Relaxed structures from a DFT study of a vacancy of O next to a vacancy of O in HfO2 (Pca21)

They can include metastable forms and reference structures, such as a clean host or a free molecule. Learned potentials proposed many of the starting structures, and made any amorphous part.

A periodic cell (Hf48O94, charge +4), relaxed in DD-r2SCAN (21.2% exact exchange):
142
Lattice="-5.2256 -10.0338 5.043 -5.2256 5.0169 -10.086 5.2256 -5.0169 -10.086" pbc="T T T"
Hf -0.167 -1.142 -17.637
O -1.408 -4.841 -16.407
O -1.395 0.207 -16.376
O -0.705 -2.162 -15.838
Hf -2.465 -6.17 -15.127
Hf 0.166 -3.84 -15.118
Hf -2.431 -1.159 -15.12
O -3.858 -5.179 -13.866
O -1.237 -4.812 -13.877
O -3.813 -0.183 -13.848
O -1.195 0.176 -13.847
O -1.897 -7.189 -13.359
O -4.496 -7.858 -13.344
O 0.699 -2.855 -13.315
O -4.65 -2.832 -13.347
O -1.956 -2.154 -13.301
Hf -2.76 -8.869 -12.598
Hf -5.377 -6.22 -12.588
Hf -0.186 -6.171 -12.61
Hf 2.413 -3.856 -12.58
Hf -2.83 -3.836 -12.604
Hf -0.174 -1.185 -12.587
Hf -2.747 1.154 -12.579
O -3.984 -10.237 -11.344
O -1.349 -9.866 -11.344
O -4.012 -5.204 -11.329
O 1.193 -5.21 -11.328
O -1.447 -4.807 -11.347
O 3.816 -4.829 -11.333
O -3.988 -0.163 -11.311
O -1.381 0.199 -11.304
O -3.614 -2.703 -10.873
O -3.303 -7.882 -10.805
O -5.919 -7.201 -10.784
O -0.699 -7.176 -10.8
O 1.877 -2.835 -10.811
O -0.786 -2.201 -10.811
O -3.291 2.186 -10.794
Hf -2.411 -11.209 -10.08
Hf -5.034 -8.891 -10.076
Hf 0.171 -8.851 -10.075
Hf -2.429 -6.211 -10.083
Hf 2.769 -6.173 -10.062
Hf 0.153 -3.849 -10.069
Hf -2.434 -1.151 -10.064
Hf -5.045 -3.966 -9.992
Hf -5.002 1.248 -10.043
O -3.844 -5.192 -8.851
O -3.786 -10.256 -8.819
O -1.184 -9.867 -8.812
O 1.391 -5.198 -8.804
O -6.434 -4.899 -8.766
O -1.225 -4.823 -8.817
O 4.005 -4.799 -8.817
O -3.809 -0.172 -8.806
O -6.43 0.188 -8.826
O -1.175 0.217 -8.779
O -6.973 -2.311 -8.673
O -1.811 -12.293 -8.348
O -4.51 -7.894 -8.274
O 0.688 -7.854 -8.269
O -7.135 -7.207 -8.26
O -1.919 -7.161 -8.253
O 3.324 -7.165 -8.269
O -4.477 -2.835 -8.308
O 0.702 -2.838 -8.28
O -1.877 -2.134 -8.278
O -4.49 2.187 -8.242
Hf -0.142 -11.214 -7.555
Hf -2.764 -8.876 -7.561
Hf -7.977 -3.854 -7.581
Hf -2.764 -3.807 -7.588
Hf 2.44 -3.834 -7.557
Hf -5.363 -1.156 -7.559
Hf 2.443 -8.814 -7.525
Hf -5.394 -6.251 -7.522
Hf -0.16 -6.173 -7.546
Hf -0.155 -1.162 -7.528
Hf -2.762 1.178 -7.533
O -4.005 -5.186 -6.351
O -4.018 -10.219 -6.284
O 1.211 -10.207 -6.308
O -1.397 -9.862 -6.296
O -9.219 -5.185 -6.315
O 1.209 -5.179 -6.276
O -6.62 -4.835 -6.288
O -1.397 -4.763 -6.3
O -4.027 -0.197 -6.294
O -1.434 0.154 -6.259
O -8.565 -2.802 -5.868
O -5.979 -2.194 -5.855
O -0.715 -12.21 -5.778
O -3.296 -7.866 -5.758
O -3.331 -2.861 -5.779
O 1.858 -2.798 -5.772
O 1.882 -7.846 -5.748
O -5.888 -7.178 -5.715
O -0.766 -7.156 -5.714
O -0.674 -2.135 -5.73
O -3.268 2.15 -5.729
Hf -2.529 -6.093 -5.199
Hf 0.153 -8.849 -5.075
Hf 0.171 -13.888 -5.046
Hf -2.454 -11.22 -5.042
Hf -5.015 -8.874 -5.009
Hf -7.651 -6.169 -5.02
Hf -5.086 -3.824 -5.045
Hf 0.162 -3.845 -5.009
Hf -2.481 -1.212 -5.021
O -1.254 -9.765 -3.753
O -9.039 -5.199 -3.783
O -3.811 -5.189 -3.821
O -1.251 -5.105 -3.759
O -6.428 -4.819 -3.775
O -3.841 -0.206 -3.766
O -3.833 -10.254 -3.749
O -1.262 0.113 -3.716
O -1.86 -2.266 -3.272
O -1.901 -12.16 -3.22
O -4.194 -7.754 -3.224
O -7.047 -7.206 -3.233
O 0.695 -2.906 -3.198
O -4.51 -2.846 -3.24
Hf -2.686 -8.959 -2.5
Hf -5.36 -6.183 -2.543
Hf -0.045 -6.132 -2.471
Hf -2.788 -3.856 -2.515
Hf -0.154 -1.215 -2.466
O -1.716 -7.282 -1.581
O -3.954 -5.254 -1.258
O -3.974 -9.908 -1.212
O -1.38 -9.875 -1.174
O -1.271 -4.764 -1.223
O -5.778 -7.224 -0.762
O -3.293 -2.883 -0.711
O -0.684 -2.12 -0.665
Hf -2.401 -5.985 0.016
Hf -2.425 -11.246 0.065
Hf -5.245 -8.929 0.137
O -3.854 -10.239 1.274
O -3.793 -5.164 1.269
O -4.379 -7.791 1.636

A periodic cell (Hf48O94, charge +1, net moment 1 μB), relaxed in DD-r2SCAN (21.2% exact exchange):
142
Lattice="-5.2256 -10.0338 5.043 -5.2256 5.0169 -10.086 5.2256 -5.0169 -10.086" pbc="T T T"
Hf -0.177 -1.175 -17.647
O -1.402 -4.815 -16.385
O -1.416 0.183 -16.386
O -0.732 -2.176 -15.838
Hf -2.427 -6.201 -15.121
Hf 0.167 -3.854 -15.121
Hf -2.451 -1.172 -15.122
O -3.833 -5.2 -13.874
O -3.833 -0.196 -13.869
O -1.222 0.191 -13.868
O -1.22 -4.822 -13.849
O -4.527 -7.876 -13.314
O -1.919 -7.172 -13.303
O -4.52 -2.859 -13.326
O 0.699 -2.857 -13.316
O -1.917 -2.159 -13.32
Hf -2.787 -8.87 -12.603
Hf -5.4 -6.205 -12.581
Hf -0.17 -6.181 -12.588
Hf -2.774 -3.841 -12.58
Hf 2.443 -3.849 -12.605
Hf -0.163 -1.166 -12.604
Hf -2.775 1.169 -12.597
O -4.007 -0.195 -11.355
O -4.022 -10.227 -11.345
O -1.404 -9.841 -11.339
O -4.012 -5.206 -11.347
O 1.218 -5.201 -11.345
O -1.4 -4.819 -11.302
O 3.836 -4.817 -11.349
O -1.382 0.199 -11.348
O -3.315 -7.871 -10.79
O -5.924 -7.179 -10.783
O -0.696 -7.166 -10.775
O -3.314 -2.855 -10.786
O 1.914 -2.855 -10.789
O -5.928 -2.16 -10.817
O -0.698 -2.154 -10.798
O -3.299 2.154 -10.785
Hf -2.45 -11.209 -10.078
Hf -5.061 -8.872 -10.075
Hf 0.16 -8.869 -10.079
Hf -2.455 -6.198 -10.07
Hf 2.786 -6.181 -10.086
Hf -5.064 -3.845 -10.085
Hf 0.175 -3.832 -10.075
Hf -2.443 -1.16 -10.086
Hf -5.054 1.17 -10.089
O -3.833 -10.229 -8.827
O -1.219 -9.853 -8.82
O -3.829 -5.206 -8.821
O 1.395 -5.205 -8.832
O -6.44 -4.824 -8.822
O 4.009 -4.826 -8.824
O -3.833 -0.193 -8.828
O -6.448 0.198 -8.838
O -1.209 0.202 -8.83
O -1.217 -4.79 -8.731
O -1.912 -12.189 -8.26
O -4.514 -7.876 -8.264
O 0.674 -7.895 -8.251
O -7.134 -7.173 -8.259
O -1.892 -7.187 -8.276
O 3.295 -7.173 -8.27
O -4.525 -2.864 -8.257
O 0.708 -2.846 -8.283
O -7.133 -2.159 -8.28
O -1.922 -2.149 -8.28
O -4.534 2.153 -8.27
Hf -0.161 -11.209 -7.563
Hf -2.768 -8.869 -7.567
Hf 2.435 -8.863 -7.566
Hf -5.392 -6.186 -7.562
Hf -0.163 -6.176 -7.605
Hf -8.001 -3.849 -7.56
Hf -2.797 -3.834 -7.56
Hf 2.439 -3.844 -7.559
Hf -5.399 -1.157 -7.569
Hf -0.174 -1.171 -7.566
Hf -2.785 1.167 -7.559
O -3.987 -10.225 -6.306
O 1.24 -10.244 -6.292
O -1.351 -9.792 -6.285
O -9.227 -5.21 -6.302
O -3.99 -5.208 -6.297
O 1.161 -5.188 -6.317
O -6.61 -4.822 -6.301
O -4.009 -0.204 -6.302
O -1.397 0.176 -6.302
O 1.802 -7.826 -5.776
O -0.729 -2.224 -5.795
O -0.693 -12.178 -5.745
O -3.24 -7.886 -5.746
O -5.895 -7.167 -5.739
O -8.528 -2.865 -5.745
O -3.289 -2.892 -5.732
O 1.923 -2.86 -5.742
O -5.914 -2.15 -5.749
O -3.321 2.155 -5.75
Hf 0.171 -13.883 -5.038
Hf -2.437 -11.202 -5.036
Hf -5.044 -8.867 -5.038
Hf 0.203 -8.944 -5.002
Hf -7.665 -6.186 -5.035
Hf -2.519 -6.167 -5.023
Hf -5.067 -3.842 -5.033
Hf 0.187 -3.85 -5.02
Hf -2.447 -1.173 -5.036
O -3.822 -10.219 -3.782
O -1.211 -9.86 -3.764
O -9.058 -5.214 -3.783
O -3.85 -5.188 -3.769
O -6.449 -4.821 -3.776
O -1.253 -4.813 -3.845
O -3.83 -0.193 -3.783
O -1.215 0.188 -3.788
O -1.882 -7.199 -3.292
O -1.917 -12.197 -3.226
O -4.51 -7.859 -3.239
O -7.142 -7.176 -3.222
O 0.698 -2.862 -3.218
O -4.534 -2.844 -3.226
O -1.911 -2.151 -3.224
Hf -2.778 -8.867 -2.517
Hf -5.404 -6.188 -2.509
Hf -0.173 -6.182 -2.542
Hf -2.791 -3.828 -2.514
Hf -0.165 -1.162 -2.512
O -4.015 -10.233 -1.26
O -1.401 -9.844 -1.252
O -4.013 -5.208 -1.256
O -1.395 -4.828 -1.292
O -3.312 -7.872 -0.719
O -5.93 -7.181 -0.705
O -3.315 -2.857 -0.699
O -0.697 -2.156 -0.704
Hf -2.446 -11.202 0.011
Hf -5.056 -8.868 0.003
Hf -2.444 -6.182 -0.005
O -3.829 -10.227 1.263
O -3.828 -5.209 1.264
O -4.522 -7.876 1.813

A periodic cell (Hf48O94), relaxed in DD-r2SCAN (21.2% exact exchange):
142
Lattice="-5.2256 -10.0338 5.043 -5.2256 5.0169 -10.086 5.2256 -5.0169 -10.086" pbc="T T T"
Hf -0.177 -1.177 -17.65
O -1.398 -4.821 -16.388
O -1.456 0.154 -16.389
O -0.682 -2.173 -15.829
Hf -2.443 -6.185 -15.12
Hf 0.176 -3.861 -15.12
Hf -2.419 -1.199 -15.102
O -3.843 -0.193 -13.951
O -3.831 -5.199 -13.869
O -1.217 -4.822 -13.851
O -1.211 0.188 -13.866
O -4.53 -7.872 -13.314
O -1.92 -7.167 -13.3
O -4.515 -2.852 -13.317
O 0.701 -2.863 -13.31
O -1.913 -2.16 -13.292
Hf -2.788 -8.864 -12.602
Hf -5.399 -6.181 -12.605
Hf -0.172 -6.186 -12.582
Hf -2.785 -3.856 -12.584
Hf 2.445 -3.849 -12.593
Hf -0.159 -1.169 -12.598
Hf -2.791 1.166 -12.626
O -4.005 -0.2 -11.387
O -1.391 0.197 -11.353
O -4.031 -10.217 -11.346
O -1.405 -9.842 -11.345
O -4.015 -5.209 -11.34
O 1.213 -5.209 -11.31
O -1.4 -4.824 -11.308
O 3.828 -4.826 -11.341
O -3.313 -7.872 -10.783
O -5.934 -7.188 -10.802
O -0.7 -7.175 -10.777
O -3.31 -2.862 -10.78
O 1.916 -2.862 -10.785
O -0.695 -2.16 -10.79
O -5.916 -2.149 -10.804
O -3.301 2.147 -10.79
Hf -2.444 -11.208 -10.08
Hf -5.063 -8.863 -10.076
Hf 0.171 -8.863 -10.071
Hf -2.449 -6.196 -10.059
Hf 2.782 -6.188 -10.066
Hf -5.057 -3.837 -10.074
Hf 0.168 -3.834 -10.058
Hf -2.445 -1.165 -10.092
Hf -5.053 1.164 -10.102
O -3.829 -10.229 -8.826
O -1.218 -9.849 -8.824
O -3.827 -5.207 -8.819
O -6.445 -4.83 -8.829
O 4.007 -4.822 -8.821
O -3.838 -0.196 -8.841
O -6.446 0.191 -8.844
O -1.225 0.202 -8.833
O 1.392 -5.231 -8.743
O -1.216 -4.799 -8.747
O -1.916 -12.195 -8.265
O -4.527 -7.874 -8.277
O 0.694 -7.89 -8.262
O -7.133 -7.178 -8.274
O -1.911 -7.173 -8.258
O 3.317 -7.186 -8.275
O 0.715 -2.818 -8.305
O -7.139 -2.161 -8.28
O -1.92 -2.152 -8.28
O -4.53 2.153 -8.277
O -4.53 -2.871 -8.245
Hf -0.167 -11.204 -7.557
Hf -2.78 -8.866 -7.563
Hf 2.435 -8.868 -7.573
Hf -5.394 -6.181 -7.563
Hf -8.01 -3.847 -7.562
Hf -5.399 -1.171 -7.568
Hf -0.18 -1.156 -7.576
Hf -2.786 1.169 -7.568
Hf -0.168 -6.158 -7.528
Hf -2.755 -3.86 -7.542
Hf 2.42 -3.839 -7.54
O -4.003 -10.232 -6.304
O 1.219 -10.218 -6.299
O -1.389 -9.827 -6.3
O -9.231 -5.21 -6.301
O -3.995 -5.208 -6.305
O -6.617 -4.821 -6.307
O -4.004 -0.206 -6.305
O -1.395 0.195 -6.305
O -3.307 -7.885 -5.758
O 1.892 -7.837 -5.784
O -0.723 -2.182 -5.793
O -0.699 -12.187 -5.742
O -5.916 -7.162 -5.745
O -0.68 -7.119 -5.718
O -8.534 -2.856 -5.747
O -3.285 -2.886 -5.72
O 1.913 -2.887 -5.73
O -5.918 -2.152 -5.744
O -3.308 2.151 -5.75
Hf -2.458 -6.166 -5.084
Hf 0.158 -3.849 -5.085
Hf 0.165 -13.884 -5.036
Hf -2.444 -11.199 -5.031
Hf -5.054 -8.858 -5.043
Hf 0.165 -8.853 -5.04
Hf -7.671 -6.187 -5.04
Hf -5.059 -3.848 -5.039
Hf -2.443 -1.169 -5.037
O -1.244 -4.815 -3.863
O -3.83 -10.207 -3.786
O -1.215 -9.83 -3.783
O -9.06 -5.212 -3.78
O -3.847 -5.208 -3.785
O -6.452 -4.817 -3.783
O -3.829 -0.198 -3.768
O -1.215 0.186 -3.784
O -1.924 -12.172 -3.214
O -4.536 -7.875 -3.221
O -7.146 -7.17 -3.223
O -1.917 -7.167 -3.219
O -4.539 -2.854 -3.222
O 0.698 -2.868 -3.195
O -1.914 -2.155 -3.225
Hf -0.186 -6.179 -2.562
Hf -2.781 -8.853 -2.518
Hf -5.397 -6.181 -2.519
Hf -2.793 -3.846 -2.535
Hf -0.167 -1.177 -2.511
O -4.011 -10.239 -1.259
O -1.398 -9.84 -1.259
O -4.007 -5.208 -1.262
O -1.39 -4.818 -1.299
O -3.309 -7.882 -0.699
O -5.921 -7.172 -0.699
O -3.309 -2.859 -0.707
O -0.699 -2.152 -0.692
Hf -2.446 -11.202 0
Hf -5.058 -8.867 0.004
Hf -2.438 -6.183 -0.013
O -3.829 -10.232 1.262
O -3.829 -5.224 1.258
O -4.533 -7.883 1.824

A periodic cell (Hf48O94, charge -2), relaxed in DD-r2SCAN (21.2% exact exchange):
142
Lattice="-5.2256 -10.0338 5.043 -5.2256 5.0169 -10.086 5.2256 -5.0169 -10.086" pbc="T T T"
Hf 0.018 -1.16 -17.497
O -1.395 -4.814 -16.374
O -1.39 0.181 -16.374
O -3.283 -2.853 -15.822
O -0.611 -2.109 -15.714
Hf -2.441 -6.19 -15.108
Hf -2.445 -1.155 -15.121
Hf 0.181 -3.84 -15.035
O -3.819 -5.185 -13.859
O -3.842 -0.198 -13.877
O -1.251 0.207 -13.864
O -1.231 -4.831 -13.833
O -4.509 -7.837 -13.353
O -1.93 -7.189 -13.295
O -4.533 -2.854 -13.295
O -1.942 -2.151 -13.306
O 0.644 -2.892 -13.208
Hf 2.431 -3.862 -12.653
Hf -5.388 -6.179 -12.619
Hf -0.183 -6.209 -12.584
Hf -2.783 -3.838 -12.575
Hf -0.21 -1.16 -12.593
Hf -2.79 1.173 -12.619
Hf -2.813 -8.906 -12.54
O -4.01 -0.176 -11.36
O -1.414 0.204 -11.356
O -1.421 -9.886 -11.326
O -4.014 -5.214 -11.336
O 1.214 -5.223 -11.333
O -1.406 -4.843 -11.329
O 3.826 -4.836 -11.347
O -3.315 -7.903 -10.76
O -5.928 -7.155 -10.816
O -0.71 -7.197 -10.769
O -3.317 -2.853 -10.765
O 1.93 -2.866 -10.783
O -5.945 -2.165 -10.794
O -0.712 -2.177 -10.804
O -3.328 2.186 -10.842
Hf -2.544 -11.308 -10.081
Hf -5.089 -8.868 -10.133
Hf 0.149 -8.889 -10.07
Hf -2.445 -6.196 -10.068
Hf -5.055 -3.832 -10.072
Hf 0.182 -3.849 -10.098
Hf 2.826 -6.202 -10.037
Hf -2.445 -1.13 -10.026
Hf -5.004 1.153 -10.027
O -3.889 -10.248 -8.894
O -1.095 0.067 -8.895
O -1.23 -9.851 -8.819
O -3.824 -5.209 -8.823
O 1.409 -5.224 -8.818
O -6.452 -4.821 -8.84
O -1.207 -4.838 -8.824
O 4.036 -4.811 -8.81
O -3.891 -0.277 -8.842
O -6.462 0.205 -8.818
O -4.513 -7.871 -8.274
O 0.698 -7.88 -8.256
O -7.144 -7.165 -8.293
O -1.911 -7.182 -8.256
O 0.716 -2.874 -8.283
O -1.912 -2.192 -8.258
O -7.133 -2.15 -8.272
O -1.92 -12.174 -8.201
O 3.355 -7.171 -8.219
O -4.555 -2.881 -8.232
O -4.483 2.121 -8.243
Hf -2.802 -8.884 -7.592
Hf 2.464 -8.849 -7.56
Hf -5.387 -6.188 -7.585
Hf -0.162 -6.186 -7.563
Hf 2.472 -3.868 -7.577
Hf -8.017 -3.831 -7.575
Hf -2.791 -3.847 -7.553
Hf -0.164 -1.186 -7.579
Hf -5.359 -1.116 -7.554
Hf -0.177 -11.193 -7.548
Hf -2.77 1.564 -7.179
O -4.021 -10.223 -6.326
O 1.215 -10.215 -6.292
O -1.4 -9.829 -6.301
O -9.241 -5.195 -6.305
O -4.012 -5.204 -6.297
O 1.221 -5.206 -6.31
O -6.616 -4.799 -6.322
O -1.402 -4.827 -6.302
O -4 -0.064 -6.293
O -1.373 0.156 -6.326
O -3.291 -7.88 -5.763
O -5.908 -7.173 -5.826
O 1.922 -2.864 -5.757
O -8.531 -2.845 -5.782
O -3.323 -2.826 -5.751
O -0.678 -12.186 -5.733
O -0.675 -7.159 -5.735
O -0.708 -2.168 -5.744
O -5.901 -2.127 -5.715
Hf -2.44 -11.21 -5.051
Hf -7.65 -6.186 -5.078
Hf 0.163 -3.845 -5.05
Hf -2.45 -1.127 -5.055
Hf 0.164 -13.887 -5.021
Hf -5.072 -8.855 -5.033
Hf 0.18 -8.857 -5.035
Hf -2.447 -6.195 -5.042
Hf -5.059 -3.835 -5.037
O -3.774 -10.212 -3.791
O -1.195 -9.837 -3.787
O -3.824 -5.212 -3.78
O -6.438 -4.834 -3.794
O -1.217 -4.819 -3.779
O -1.209 0.164 -3.778
O -9.022 -5.225 -3.75
O -3.879 -0.283 -3.75
O -7.015 -7.266 -3.45
O -4.493 -7.859 -3.25
O 0.694 -2.855 -3.254
O -1.911 -12.186 -3.227
O -1.905 -7.173 -3.235
O -4.549 -2.899 -3.191
O -1.926 -2.168 -3.223
Hf -5.43 -6.181 -2.557
Hf -2.773 -8.859 -2.532
Hf -0.173 -6.172 -2.512
Hf -2.786 -3.844 -2.5
Hf -0.178 -1.189 -2.497
O -4 -10.236 -1.272
O -1.4 -9.822 -1.265
O -1.414 -4.843 -1.253
O -4.052 -5.241 -1.248
O -6.156 -7.359 -0.894
O -3.371 -7.857 -0.72
O -3.308 -2.877 -0.675
O -0.693 -2.184 -0.701
Hf -2.443 -11.201 -0.011
Hf -5.069 -8.91 -0.021
Hf -2.454 -6.186 0.014
O -3.838 -10.224 1.251
O -3.836 -5.208 1.268
O -4.545 -7.856 1.761

A periodic cell (Hf48O94, charge -4), relaxed in DD-r2SCAN (21.2% exact exchange):
142
Lattice="-5.2256 -10.0338 5.043 -5.2256 5.0169 -10.086 5.2256 -5.0169 -10.086" pbc="T T T"
Hf -0.206 -1.358 -17.673
O -1.399 -4.862 -16.377
O -1.345 0.313 -16.349
O -3.264 -2.915 -15.746
O -0.645 -2.092 -15.688
Hf 0.172 -3.852 -15.198
Hf -2.408 -1.145 -15.215
Hf -2.468 -6.181 -15.128
O -1.219 -4.803 -13.884
O -3.84 -0.188 -13.936
O -1.215 0.192 -13.86
O -3.825 -5.207 -13.839
O -4.528 -7.835 -13.29
O -1.918 -7.167 -13.32
O -4.549 -2.874 -13.276
O 0.708 -2.857 -13.319
O -1.933 -2.135 -13.284
Hf -2.764 -8.853 -12.57
Hf -5.401 -6.187 -12.583
Hf -0.168 -6.159 -12.624
Hf 2.432 -3.862 -12.603
Hf -2.788 -3.816 -12.602
Hf -0.182 -1.183 -12.618
Hf -2.831 1.114 -12.611
O 1.152 -5.132 -11.429
O -1.425 -4.827 -11.356
O -3.919 -0.32 -11.422
O -3.959 -10.247 -11.334
O -1.384 -9.823 -11.312
O -4.02 -5.21 -11.328
O 3.835 -4.875 -11.317
O -1.374 0.218 -11.349
O -3.373 2.121 -10.852
O -3.314 -7.861 -10.767
O -0.7 -7.155 -10.785
O 1.922 -2.85 -10.795
O -5.932 -2.21 -10.778
O -0.708 -2.144 -10.794
O -5.898 -7.144 -10.748
O -3.289 -2.894 -10.737
Hf -2.438 -11.189 -10.072
Hf -5.052 -8.896 -10.099
Hf -2.45 -6.169 -10.081
Hf -5.061 -3.856 -10.064
Hf 0.175 -3.854 -10.111
Hf -2.48 -1.121 -10.102
Hf 0.186 -8.844 -10.046
Hf 2.987 -6.29 -9.956
Hf -5.111 1.556 -9.706
O 1.387 -5.222 -8.9
O -6.471 0.147 -8.874
O -3.824 -10.215 -8.815
O -1.213 -9.824 -8.797
O -3.826 -5.215 -8.793
O -6.433 -4.838 -8.794
O -1.223 -4.808 -8.837
O 4.002 -4.807 -8.788
O -3.849 -0.065 -8.84
O -1.214 0.194 -8.84
O 0.8 -7.832 -8.251
O -7.147 -7.195 -8.258
O -1.883 -7.186 -8.282
O 0.702 -2.863 -8.296
O -4.526 -2.828 -8.276
O -7.137 -2.192 -8.25
O -1.943 -2.132 -8.257
O -1.911 -12.177 -8.239
O -4.527 -7.874 -8.231
Hf -2.786 -8.861 -7.55
Hf 2.641 -8.67 -7.551
Hf -0.149 -6.174 -7.597
Hf 2.468 -3.92 -7.594
Hf -2.796 -3.833 -7.558
Hf -0.165 -1.174 -7.589
Hf -5.413 -1.134 -7.588
Hf -0.13 -11.182 -7.549
Hf -5.439 -6.209 -7.506
Hf -8.004 -3.874 -7.525
Hf -2.82 1.205 -7.527
O -4 -10.229 -6.305
O 1.209 -10.246 -6.261
O -1.392 -9.835 -6.289
O -9.289 -5.243 -6.302
O -4.032 -5.213 -6.276
O 1.206 -5.187 -6.347
O -6.665 -4.848 -6.26
O -1.404 -4.831 -6.324
O -3.973 -0.264 -6.32
O -1.368 0.209 -6.313
O -0.668 -7.171 -5.775
O -8.552 -2.861 -5.754
O -3.317 -2.879 -5.757
O 1.921 -2.852 -5.791
O -0.7 -2.164 -5.808
O -0.691 -12.205 -5.737
O -3.309 -7.859 -5.75
O -5.963 -7.189 -5.697
O -5.927 -2.17 -5.747
O -3.267 2.134 -5.707
Hf 0.176 -3.846 -5.071
Hf -2.447 -1.166 -5.096
Hf 0.172 -13.91 -5.007
Hf -2.423 -11.216 -5.037
Hf -5.06 -8.868 -5.047
Hf 0.191 -8.862 -5.03
Hf -2.426 -6.171 -5.025
Hf -5.074 -3.853 -5.009
Hf -7.807 -6.288 -4.92
O -3.818 -10.22 -3.789
O -1.207 -9.856 -3.774
O -8.993 -5.058 -3.772
O -1.186 -4.813 -3.798
O -3.828 -0.188 -3.829
O -1.224 0.206 -3.788
O -3.779 -5.187 -3.745
O -6.404 -4.835 -3.739
O -1.93 -2.161 -3.368
O -1.902 -7.216 -3.283
O 0.734 -2.823 -3.334
O -1.918 -12.203 -3.223
O -4.529 -7.868 -3.23
O -4.525 -2.848 -3.2
O -7.128 -7.162 -3.143
Hf -0.195 -1.191 -2.565
Hf -2.776 -8.866 -2.522
Hf -5.36 -6.16 -2.497
Hf -0.172 -6.166 -2.475
Hf -2.72 -3.787 -2.455
O -4.015 -10.234 -1.269
O -1.534 -5.014 -1.341
O -1.42 -9.849 -1.243
O -4.056 -5.172 -1.226
O -0.875 -2.409 -1.077
O -3.327 -7.871 -0.741
O -5.908 -7.157 -0.676
O -3.323 -2.843 -0.644
Hf -2.445 -11.238 0.017
Hf -5.051 -8.862 -0.004
Hf -2.48 -6.183 0.031
O -3.818 -10.208 1.25
O -3.827 -5.179 1.288
O -4.518 -7.864 1.805

A periodic cell (Hf48O94, charge +4), relaxed in r2SCAN:
142
Lattice="-5.2462 -10.0603 5.0588 -5.2462 5.0301 -10.1176 5.2462 -5.0301 -10.1176" pbc="T T T"
Hf -0.169 -1.145 -17.696
O -1.419 -4.853 -16.458
O -1.405 0.209 -16.426
O -0.707 -2.169 -15.888
Hf -2.476 -6.186 -15.177
Hf 0.167 -3.85 -15.168
Hf -2.439 -1.162 -15.171
O -3.87 -5.193 -13.908
O -1.237 -4.823 -13.92
O -3.824 -0.185 -13.893
O -1.196 0.178 -13.89
O -4.515 -7.878 -13.384
O -1.908 -7.207 -13.399
O 0.698 -2.864 -13.356
O -4.668 -2.837 -13.382
O -1.964 -2.162 -13.342
Hf -0.187 -6.187 -12.654
Hf -2.77 -8.893 -12.639
Hf -5.4 -6.236 -12.632
Hf 2.422 -3.865 -12.622
Hf -2.841 -3.847 -12.645
Hf -0.175 -1.188 -12.63
Hf -2.759 1.154 -12.622
O -4.005 -10.267 -11.379
O -1.359 -9.892 -11.377
O -4.027 -5.228 -11.364
O 1.194 -5.225 -11.362
O -1.453 -4.818 -11.383
O 3.827 -4.838 -11.367
O -4.01 -0.173 -11.346
O -1.392 0.201 -11.338
O -3.61 -2.724 -10.895
O -3.312 -7.906 -10.835
O -5.938 -7.219 -10.819
O -0.699 -7.196 -10.835
O 1.888 -2.843 -10.843
O -0.783 -2.205 -10.842
O -3.302 2.19 -10.828
Hf -2.421 -11.238 -10.112
Hf -5.053 -8.916 -10.111
Hf 0.173 -8.875 -10.11
Hf -2.435 -6.23 -10.12
Hf 2.781 -6.189 -10.098
Hf 0.154 -3.86 -10.104
Hf -2.442 -1.156 -10.099
Hf -5.02 1.251 -10.079
Hf -5.055 -3.985 -10.024
O -3.853 -5.21 -8.878
O -6.451 0.189 -8.854
O -3.798 -10.284 -8.846
O -1.185 -9.889 -8.837
O 1.402 -5.214 -8.831
O -6.452 -4.912 -8.788
O -1.225 -4.835 -8.845
O 4.026 -4.81 -8.843
O -3.819 -0.175 -8.833
O -1.175 0.221 -8.805
O -7.012 -2.318 -8.703
O -1.83 -12.316 -8.365
O -4.531 -7.915 -8.299
O 0.688 -7.875 -8.296
O -7.166 -7.229 -8.286
O -1.929 -7.179 -8.278
O 3.334 -7.184 -8.295
O -4.5 -2.844 -8.33
O 0.702 -2.848 -8.304
O -1.886 -2.139 -8.302
O -4.511 2.192 -8.267
Hf -0.145 -11.242 -7.579
Hf -2.775 -8.899 -7.587
Hf 2.45 -8.837 -7.551
Hf -0.161 -6.189 -7.573
Hf -8.009 -3.864 -7.608
Hf -2.775 -3.816 -7.616
Hf 2.449 -3.845 -7.584
Hf -5.385 -1.158 -7.585
Hf -0.155 -1.165 -7.555
Hf -2.774 1.181 -7.559
Hf -5.417 -6.271 -7.544
O -4.024 -5.2 -6.37
O -4.038 -10.247 -6.305
O 1.209 -10.235 -6.326
O -1.408 -9.884 -6.312
O -9.259 -5.201 -6.333
O 1.211 -5.195 -6.295
O -6.651 -4.846 -6.304
O -1.405 -4.77 -6.322
O -4.047 -0.199 -6.313
O -1.443 0.158 -6.278
O -8.593 -2.811 -5.883
O -5.998 -2.199 -5.871
O -0.714 -12.24 -5.792
O -3.306 -7.886 -5.772
O 1.89 -7.867 -5.765
O -3.339 -2.869 -5.796
O 1.87 -2.806 -5.788
O -5.911 -7.198 -5.731
O -0.765 -7.172 -5.731
O -0.671 -2.136 -5.745
O -3.28 2.156 -5.745
Hf -2.538 -6.105 -5.219
Hf 0.172 -13.924 -5.065
Hf -2.463 -11.25 -5.06
Hf 0.152 -8.869 -5.09
Hf -5.105 -3.835 -5.064
Hf -5.033 -8.9 -5.026
Hf -7.681 -6.185 -5.036
Hf 0.165 -3.853 -5.029
Hf -2.489 -1.213 -5.04
O -3.846 -10.286 -3.762
O -1.256 -9.787 -3.762
O -9.07 -5.214 -3.793
O -3.821 -5.208 -3.831
O -1.254 -5.11 -3.776
O -6.448 -4.829 -3.784
O -3.851 -0.209 -3.777
O -1.262 0.118 -3.727
O -4.531 -2.855 -3.251
O -1.873 -2.267 -3.279
O -1.911 -12.192 -3.229
O -4.221 -7.781 -3.229
O -7.079 -7.223 -3.239
O 0.693 -2.914 -3.206
Hf -5.382 -6.202 -2.551
Hf -2.698 -8.981 -2.509
Hf -0.054 -6.144 -2.486
Hf -2.802 -3.864 -2.526
Hf -0.154 -1.217 -2.476
O -1.735 -7.291 -1.601
O -3.974 -5.267 -1.261
O -3.988 -9.938 -1.217
O -1.384 -9.893 -1.172
O -1.279 -4.767 -1.229
O -5.799 -7.244 -0.758
O -3.305 -2.889 -0.713
O -0.683 -2.123 -0.666
Hf -2.408 -5.997 0.011
Hf -2.43 -11.275 0.062
Hf -5.259 -8.955 0.134
O -3.861 -10.269 1.279
O -3.806 -5.182 1.275
O -4.41 -7.818 1.654
